Relaxed structures: amorphous Sb16Ge6Te78

A learned potential made each cell by melting and quenching, and DFT then relaxed it at 0 K.

A cell of the glass, with its volume free (6 Ge, 16 Sb and 78 Te atoms), relaxed in r2SCAN+rVV10:
100
Lattice="15.2709 0 0 0 15.2709 0 0 0 15.2709" pbc="T T T"
Te 2.091 6.66 0.103
Te 10.695 12.249 0.052
Te 6.855 10.722 0.205
Te 14.597 11.845 0.203
Sb 9.687 9.629 0.753
Te 2.674 3.794 1.121
Te 14.769 6.83 1.079
Te 4.963 7.427 1.053
Te 14.773 14.386 1.232
Te 7.759 6.892 1.315
Te 11.706 3.678 1.412
Te 6.289 1.533 1.465
Te 1.359 10.527 1.53
Te 14.268 2.984 2.3
Te 4.159 13.209 2.301
Te 2.35 1.282 2.441
Te 11.274 6.152 2.498
Te 12.152 14.464 3.049
Te 7.61 3.306 3.124
Sb 6.386 11.15 3.176
Te 8.363 13.795 3.224
Ge 5.945 14.902 3.203
Te 4.034 4.974 3.375
Te 4.322 9.121 3.377
Te 15.131 5.568 3.572
Te 12.519 9.801 3.618
Ge 15.121 10.124 3.663
Te 9.854 1.879 3.792
Ge 7.975 7.361 3.888
Te 8.772 9.785 4.296
Te 13.468 1.091 4.656
Te 0.051 12.456 4.847
Te 9.804 5.771 4.922
Te 3.202 2.935 5.058
Sb 3.306 13.169 5.126
Te 0.841 8.16 5.152
Sb 12.431 12.324 5.234
Te 5.836 6.94 5.374
Te 5.229 15.268 5.658
Te 8.973 13.047 5.762
Te 4.734 10.859 5.859
Te 0.568 3.618 6.136
Te 12.973 4.991 6.224
Te 9.127 1.606 6.567
Sb 13.462 8.203 6.557
Te 6.785 2.945 6.76
Te 12.25 15.014 7.019
Te 1.227 0.128 7.382
Te 7.412 5.624 7.4
Te 3.156 6.345 7.479
Te 13.872 10.979 7.634
Te 10.534 8.463 7.927
Te 6.644 8.691 8.247
Te 2.269 13 8.316
Te 11.405 4.35 8.474
Te 6.419 12.196 8.637
Ge 14.214 0.183 8.698
Sb 1.57 4.544 8.949
Te 10.255 12.626 8.961
Te 3.324 2.223 9.096
Ge 11.727 10.505 9.075
Te 6.028 14.912 9.117
Te 14.442 7.227 9.156
Sb 4.635 7.012 9.806
Te 14.198 2.388 10.123
Sb 11.347 6.65 10.118
Te 10.509 0.96 10.277
Te 8.866 4.941 10.326
Te 3.311 9.565 10.29
Te 5.571 3.37 10.38
Te 14.145 13.467 10.395
Sb 15.043 9.718 10.512
Te 7.709 9.343 10.78
Te 3.462 13.913 10.88
Sb 5.522 11.463 11.243
Sb 11.416 13.773 11.372
Sb 7.191 0.587 11.63
Te 2.525 5.724 11.555
Te 12.421 10.137 11.564
Te 14.509 5.142 12.233
Te 8.087 13.139 12.212
Sb 15.049 0.914 12.423
Sb 3.753 3.028 12.504
Ge 11.068 2.184 12.56
Te 6.441 7.617 12.581
Te 1.561 12.626 12.616
Te 11.825 4.743 12.84
Te 7.898 4.894 13.129
Sb 3.002 8.665 13.068
Te 0.208 8.833 13.151
Te 4.927 0.255 13.308
Te 9.822 8.17 13.587
Te 12.585 0.523 13.907
Te 0.374 3.226 13.93
Te 8.931 2.232 14.06
Te 3.504 11.372 14.116
Te 5.323 4.345 14.522
Te 12.212 8.427 14.994
Te 1.798 0.223 15.094
Sb 8.067 13.25 15.07

A cell of the glass, with its volume free (6 Ge, 16 Sb and 78 Te atoms), relaxed in r2SCAN+rVV10:
100
Lattice="15.1434 0 0 0 15.1434 0 0 0 15.1434" pbc="T T T"
Te 10.098 5.328 0.051
Te 6.16 14.09 0.248
Sb 13.433 1.423 0.292
Te 13.662 7.55 0.295
Te 14.214 13.914 1.033
Te 7.253 2.906 1.418
Te 11.069 12.722 1.535
Te 1.337 2.077 1.556
Te 8.422 11.713 1.728
Te 9.291 0.872 1.839
Te 5.248 5.332 1.904
Ge 0.586 4.574 1.998
Te 13.082 4.773 2.15
Te 4.397 14.784 2.328
Te 1.669 11.24 2.529
Te 8.727 7.962 2.564
Te 5.614 10.324 2.58
Sb 2.685 8.579 2.728
Te 12.288 10.472 2.705
Te 12.546 2.133 2.908
Te 0.108 7.747 3.583
Te 4.381 3.281 3.908
Sb 9.169 4.155 3.868
Sb 4.068 12.405 3.872
Te 7.047 6.271 3.982
Ge 0.98 1.406 4.107
Te 14.519 14.499 4.097
Sb 2.216 5.154 4.183
Sb 9.33 10.397 4.152
Te 8.188 1.598 4.519
Te 10.466 13.333 4.916
Te 12.032 7.027 5.009
Te 6.861 13.404 5.052
Te 12.86 11.581 5.238
Te 3.217 0.745 5.254
Te 4.112 8.629 5.292
Te 0.454 10.154 5.367
Te 0.31 3.577 5.561
Te 7.144 10.653 5.974
Te 12.238 2.308 6.489
Te 10.808 8.942 6.554
Te 9.547 4.731 6.671
Te 1.583 12.518 6.772
Te 2.875 6.65 6.85
Te 13.175 14.872 6.962
Te 8.226 7.999 7.083
Ge 9.565 1.917 7.188
Sb 14.121 6.434 7.269
Te 9.228 13.801 7.387
Te 5.174 14.051 7.546
Te 6.805 4.746 7.559
Te 6.454 2.001 7.892
Te 14.762 9.149 7.992
Sb 1.252 0.767 8.121
Te 2.311 3.413 8.409
Sb 2.698 10.496 8.396
Te 5.357 11.559 8.846
Te 12.843 11.71 8.773
Te 11.845 6.298 8.994
Te 11.46 14.131 9.235
Sb 12.692 3.626 9.739
Te 3.235 7.254 9.722
Te 5.944 8.173 9.69
Te 3.295 14.831 9.728
Te 10.031 2.539 9.912
Te 0.449 5.6 9.955
Te 9.425 10.16 10.016
Te 14.564 0.672 10.391
Ge 6.54 5.576 10.361
Ge 6.493 2.515 10.535
Te 3.7 2.563 10.821
Te 1.454 11.541 10.826
Te 8.427 12.629 10.833
Te 9.117 6.053 11.119
Te 14.188 7.85 11.079
Te 6.37 15.076 11.336
Sb 11.878 10.401 11.51
Te 4.306 11.657 11.978
Te 3.748 5.184 12.113
Sb 8.09 8.556 12.384
Sb 1.099 9.232 12.52
Te 11.332 13.027 12.468
Te 12.928 3.998 12.583
Te 0.691 1.667 12.679
Sb 10.076 3.435 13.037
Te 14.067 13.19 13.268
Sb 11.792 6.814 13.41
Te 6.9 11.393 13.435
Sb 4.916 0.791 13.623
Te 2.159 14.66 13.554
Te 7.041 3.001 13.806
Te 10.339 9.337 13.963
Te 4.507 7.911 14.184
Te 14.182 10.299 14.247
Te 10.739 0.815 14.366
Te 2.911 11.543 14.494
Te 7.02 6.854 14.629
Te 3.342 3.935 14.654
Te 1.037 5.724 14.849
Ge 5.122 10.284 15.1

A cell of the glass, with its volume free (6 Ge, 16 Sb and 78 Te atoms), relaxed in r2SCAN+rVV10:
100
Lattice="15.3063 0 0 0 15.3063 0 0 0 15.3063" pbc="T T T"
Te 9.734 6.012 0.056
Te 2.722 14.629 0.13
Te 12.244 4.185 0.47
Te 8.952 9.938 0.522
Sb 4.494 1.803 0.566
Te 1.127 12.023 0.551
Te 15.065 9.484 0.715
Te 6.486 4.025 0.821
Te 14.195 6.168 0.838
Sb 11.364 8.514 0.913
Te 12.208 11.526 1.429
Te 6.517 15.252 1.539
Te 5.335 12.134 1.691
Te 4.049 9.583 1.808
Te 14.68 1.618 2.191
Sb 8.434 2.185 2.155
Sb 9.881 13.013 2.201
Te 2.755 6.657 2.259
Sb 1.213 3.882 2.374
Te 11.121 0.246 2.521
Te 10.068 4.686 3.07
Sb 1.638 11.557 3.269
Te 3.623 13.77 3.294
Te 3.311 2.31 3.426
Sb 5.172 4.758 3.402
Te 7.135 7.049 3.782
Te 10.896 8.373 3.801
Ge 5.33 8.879 4.017
Ge 12.561 10.776 4.149
Te 14.657 13.113 4.126
Te 15.095 8.807 4.178
Te 6.731 11.051 4.623
Te 13.061 6.802 4.741
Te 10.322 12.262 4.948
Te 7.244 3.374 4.962
Te 0.61 5.126 4.988
Te 13.304 2.332 5.195
Sb 11.905 15.026 5.211
Te 11.235 4.132 5.562
Te 5.718 1.295 5.909
Te 4.443 12.914 5.887
Te 7.699 14.61 5.944
Te 3.673 8.335 6.014
Te 4.684 5.73 6.343
Te 2.372 14.879 6.435
Ge 0.369 13.229 6.538
Ge 15.033 9.353 6.748
Te 9.845 0.762 6.881
Te 2.384 4.26 6.91
Te 8.525 7.89 7.078
Ge 7.267 10.218 7.083
Te 12.729 10.43 7.214
Te 1.583 11.057 7.385
Te 0.087 7.131 8.123
Te 13.998 14.287 8.236
Te 8.917 11.893 8.255
Te 5.268 10.439 8.735
Te 9.017 4.311 8.778
Te 12.429 2.817 9.134
Te 4.791 0.306 9.266
Te 9.943 8.847 9.328
Ge 13.523 11.906 9.273
Sb 1.326 1.759 9.384
Te 6.89 5.942 9.477
Te 7.302 1.698 9.629
Te 11.274 6.284 9.558
Te 2.813 7.718 10.003
Sb 6.806 12.493 10.036
Te 3.624 3.277 10.055
Te 14.913 3.95 10.078
Te 13.653 7.972 10.26
Te 0.199 11.064 10.746
Te 11.616 12.093 11.029
Te 8.905 15.242 11.033
Te 2.171 5.39 11.357
Te 1.42 0.119 11.706
Te 13.029 0.208 11.662
Sb 11.331 2.474 11.812
Sb 4.155 14.797 11.933
Sb 7.933 7.532 12
Te 6.331 5.164 12.133
Te 8.095 11.03 12.064
Te 4.731 8.232 12.172
Te 10.398 5.878 12.416
Te 3.859 10.921 12.388
Te 12.171 8.864 12.911
Sb 13.638 11.345 12.904
Te 5.471 1.721 13.069
Sb 14.176 6.779 13.209
Te 13.54 3.467 13.356
Te 1.011 8.626 13.703
Te 6.071 11.775 13.829
Sb 7.933 15.252 13.834
Te 10.324 13.321 14.057
Te 12.751 14.703 14.279
Te 9.448 2.185 14.622
Te 2.13 3.669 14.655
Te 0.472 0.967 14.995
Te 7.363 7.802 15.025
Te 3.713 5.957 15.069

A cell of the glass, with its volume free (6 Ge, 16 Sb and 78 Te atoms), relaxed in r2SCAN+rVV10:
100
Lattice="15.3811 0 0 0 15.3811 0 0 0 15.3811" pbc="T T T"
Te 11.861 0.505 0.033
Te 13.062 7.978 0.168
Te 6.171 15.128 0.262
Te 3.542 3.525 0.407
Sb 8.462 13.507 0.546
Te 15.217 5.281 0.673
Te 6.291 6.377 0.723
Te 0.291 0.893 1.17
Te 2.27 7.385 1.365
Te 11.282 11.782 1.398
Te 4.169 13.906 1.694
Te 11.118 4.862 1.85
Te 4.672 8.903 1.939
Sb 1.396 3.301 2.209
Te 14.229 11.464 2.248
Te 11.906 2.187 2.301
Te 8.438 7.291 2.303
Te 7.46 11.281 2.642
Te 6.243 2.734 2.653
Te 1.692 11.284 2.681
Te 13.563 8.495 2.948
Ge 9.909 10.089 3.048
Te 13.521 5.563 3.208
Sb 0.371 15.005 3.663
Te 9.295 14.985 3.711
Sb 1.313 8.441 3.825
Te 12.939 15.012 3.994
Te 3.73 2.34 4.066
Sb 9.128 3.651 4.147
Ge 7.049 0.855 4.273
Sb 3.834 5.392 4.451
Ge 13.281 12.469 4.559
Te 4.184 8.633 4.655
Te 5.357 14.295 4.707
Te 7.939 6.128 4.768
Sb 7.917 12.827 5.009
Te 1.144 5.704 5.228
Te 10.977 11.38 5.351
Te 0.896 1.767 5.471
Te 2.284 11.421 5.588
Te 11.577 3.396 5.685
Te 11.427 8.015 6.075
Te 7.564 2.381 6.391
Te 7.565 9.423 6.452
Te 15.179 12.619 6.458
Sb 10.024 0.834 7.131
Te 4.89 5.33 7.069
Ge 11.495 5.591 7.085
Te 14.886 8.506 7.159
Te 2.042 15.158 7.23
Te 4.447 1.161 7.59
Te 12.693 14.579 7.714
Ge 9.485 8.289 7.817
Sb 2.269 8.443 8.149
Te 8.416 14.047 8.137
Te 13.901 5.443 8.162
Sb 3.034 3.587 8.267
Te 3.258 12.198 8.276
Te 9.353 5.761 8.639
Te 13.682 10.479 8.68
Te 6.73 10.749 8.698
Sb 10.828 12.539 8.654
Te 13.962 2.643 8.787
Te 10.299 2.219 9.629
Te 5.391 7.901 9.625
Te 1.47 6.361 9.91
Te 9.488 9.824 10.002
Te 1.916 10.495 10.058
Te 4.898 14.367 10.128
Te 7.596 2.606 10.259
Sb 13.086 15.255 10.529
Te 12.216 9.042 10.623
Te 4.26 3.574 10.824
Sb 2.055 0.45 10.854
Ge 3.905 6.178 10.921
Sb 11.921 5.929 10.967
Te -0.001 2.969 11.175
Te 0.115 13.794 11.151
Te 11.121 13.383 11.386
Te 6.611 0.577 11.811
Sb 7.762 5.918 12.082
Te 5.587 12.503 12.159
Te 0.504 8.457 12.329
Te 6.414 8.47 12.371
Te 13.98 6.345 12.921
Te 10.222 6.86 13.094
Te 3.108 11.594 13.05
Te 13.661 1.843 13.186
Te 11.755 3.993 13.247
Te 3.966 6.882 13.448
Te 13.557 11.85 13.415
Te 2.95 0.6 13.534
Te 8.57 11.636 13.699
Te 1.899 4.759 13.907
Te 9.42 0.372 14.173
Te 7.325 4.345 14.386
Te 0.281 10.345 14.406
Sb 11.428 10.17 14.454
Te 2.224 13.635 14.835
Te 7.603 9.303 14.978

A cell of the glass, with its volume free (6 Ge, 16 Sb and 78 Te atoms), relaxed in r2SCAN+rVV10:
100
Lattice="15.2685 0 0 0 15.2685 0 0 0 15.2685" pbc="T T T"
Te 3.382 6.699 0.219
Te 14.934 7.742 0.167
Te 11.237 5.582 0.297
Sb 3.996 11.244 0.412
Te 6.38 0.812 0.665
Sb 0.501 14.352 0.69
Te 13.191 0.059 0.943
Te 0.662 10.223 0.957
Te 2.549 3.603 1.092
Te 8.187 11.511 1.194
Te 8.942 7.983 1.299
Te 13.83 4.194 1.701
Te 12.041 10.388 1.655
Te 4.374 13.547 1.968
Te 9.01 14.202 1.979
Sb 7.869 3.823 2.128
Te 6.365 8.743 2.114
Te 5.371 6.112 2.151
Te 1.921 1.088 2.41
Sb 12.977 7.804 2.415
Te 10.121 2.082 2.557
Te 1.037 5.172 2.732
Te 0.498 12.743 3.217
Te 5.765 2.242 3.272
Te 3.351 9.371 3.288
Te 15.018 1.613 4.076
Ge 2.896 13.225 4.127
Te 10.593 13.178 4.205
Te 14.686 9.045 4.339
Te 9.485 10.699 4.526
Te 7.727 5.454 4.688
Te 3.721 6.865 4.767
Te 10.76 7.564 4.899
Te 4.285 11.198 5.181
Te 6.577 13.405 5.172
Sb 9.899 3.036 5.319
Te 12.014 5.086 5.265
Te 5.409 4.15 5.619
Te 12.232 1.391 5.801
Te 3.512 15.102 5.895
Sb 15.104 6.765 6.016
Te 7.467 0.706 6.152
Ge 1.345 1.37 6.168
Te 2.131 3.863 6.445
Sb 12.073 9.555 6.521
Te 14.049 13.768 6.661
Te 0.746 11.763 6.823
Te 2.231 7.979 6.892
Te 6.276 9.179 7.063
Sb 8.186 11.436 7.096
Te 10.534 13.635 7.68
Te 7.485 6.826 7.829
Te 13.655 7.892 8.194
Te 15.234 0.413 8.258
Ge 8.301 14.85 8.352
Te 9.714 3.398 8.501
Sb 12.136 1.844 8.602
Te 4.818 1.875 8.625
Te 10.075 9.63 8.695
Te 13.943 4.068 8.802
Sb 2.702 3.621 9.289
Te 1.837 12.389 9.266
Te 6.669 13.047 9.342
Te 3.859 6.347 9.479
Sb 11.764 5.645 9.814
Te 13.198 11.104 9.88
Te 1.257 9.591 10.062
Te 4.61 9.612 10.309
Sb 10.636 12.117 10.287
Te 8.779 1.097 10.41
Te 3.636 0.191 10.512
Sb 8.567 7.112 10.462
Te 1.38 6.664 10.893
Te 14.575 13.364 10.948
Te 15.054 2.564 11.221
Te 7.357 4.663 11.331
Te 7.168 9.347 11.5
Ge 5.035 5.669 11.805
Te 13.363 7.13 11.813
Te 11.091 3.749 11.868
Te 7.822 14.009 11.923
Te 12.092 14.52 11.868
Sb 5.251 1.6 12.344
Sb 2.767 9.386 12.445
Te 3.415 3.796 12.569
Te 0.754 0.454 13.055
Te 10.178 10.83 13.119
Te 2.752 12.285 13.185
Ge 12.615 5.184 13.377
Ge 13.518 1.405 13.591
Te 5.36 7.575 13.676
Te 15.199 11.505 13.832
Te 12.423 9.546 14.238
Te 14.758 3.922 14.26
Te 8.772 6.338 14.294
Sb 11.569 13.21 14.332
Te 6.457 12.006 14.382
Te 9.483 15.121 14.391
Te 7.329 3.071 14.521
Te 3.88 0.503 14.554
